Relaxed point defects in CaLu2O4 (Pnma)

Each is one defect in a periodic cell, named by the atoms that it adds and removes. Nearby atoms may have rearranged, and its site needn't be the most stable one. Unless it was free, the lattice is the bulk crystal's, which may come from another functional.

One interstitial Na atom (Ca12Lu24NaO48), relaxed in r2SCAN with the lattice free:
85
Lattice="9.7885 0 -0.0447 9.7885 9.8342 -0.0446 19.5239 0 11.5515" pbc="T T T"
Na 12.665 7.374 0
O 11.059 2.456 0.283
O 11.031 5.779 0.279
O 11.031 8.968 0.279
O 13.948 5.703 0.692
O 13.948 9.044 0.692
O 4.157 2.456 0.793
Lu 5.657 0.818 1.235
Lu 15.445 4.095 1.19
Lu 15.396 7.374 1.214
Lu 18.794 9.012 1.227
Lu 9.024 2.456 1.285
Lu 9.005 5.735 1.271
Ca 12.283 0.823 1.683
Ca 12.283 4.09 1.683
O 16.722 5.756 2.039
O 16.722 8.991 2.039
O 6.949 2.456 2.08
Ca 11.961 7.373 2.195
O 19.386 7.374 2.526
O 9.528 0.801 2.56
O 9.528 4.111 2.56
O 14.376 0.804 3.096
O 14.376 4.109 3.096
O 14.278 7.373 3.095
O 11.814 2.456 3.622
O 21.58 5.749 3.71
O 21.58 8.998 3.711
Ca 17.152 0.821 3.963
Ca 17.152 4.092 3.963
Ca 17.145 7.374 3.958
Lu 13.881 2.456 4.392
Lu 20.319 4.086 4.449
Lu 13.895 5.724 4.439
Lu 23.683 9.023 4.395
Lu 10.531 0.827 4.493
Lu 20.246 7.374 4.606
O 18.79 2.456 4.877
O 18.773 5.74 4.89
O 18.773 9.007 4.89
O 25.707 9.008 5.339
O 15.908 2.456 5.374
O 15.918 5.739 5.384
O 13.392 0.828 5.934
O 23.181 4.084 5.89
O 23.178 7.374 5.916
O 20.365 0.81 6.695
O 20.365 4.103 6.695
O 20.344 7.373 6.78
Lu 15.451 0.839 6.923
Lu 25.239 4.074 6.878
Lu 25.25 7.374 6.877
Lu 28.587 9.036 7.044
Lu 18.859 2.456 7.087
Lu 18.798 5.711 7.088
Ca 22.115 2.456 7.397
Ca 22.091 5.733 7.393
Ca 22.091 9.014 7.393
O 17.465 0.836 7.798
O 17.465 4.077 7.798
O 27.257 7.374 7.777
O 24.506 2.456 8.092
O 24.538 5.726 8.053
O 24.538 9.021 8.053
O 19.614 2.456 9.146
O 29.332 5.687 9.088
O 29.332 9.06 9.088
O 22.368 0.817 9.436
O 22.368 4.096 9.436
O 32.131 7.374 9.393
Ca 27.004 2.456 9.784
Ca 26.995 5.716 9.794
Ca 26.995 9.031 9.794
Lu 23.832 5.665 10.044
Lu 33.621 9.082 9.999
Lu 23.731 2.456 10.145
Lu 29.963 7.374 10.165
Lu 20.339 0.821 10.333
Lu 30.127 4.091 10.288
O 25.284 0.839 10.519
O 25.284 4.074 10.519
O 25.237 7.373 10.533
O 28.07 0.815 11.306
O 28.07 4.098 11.306
O 28.037 7.374 11.269
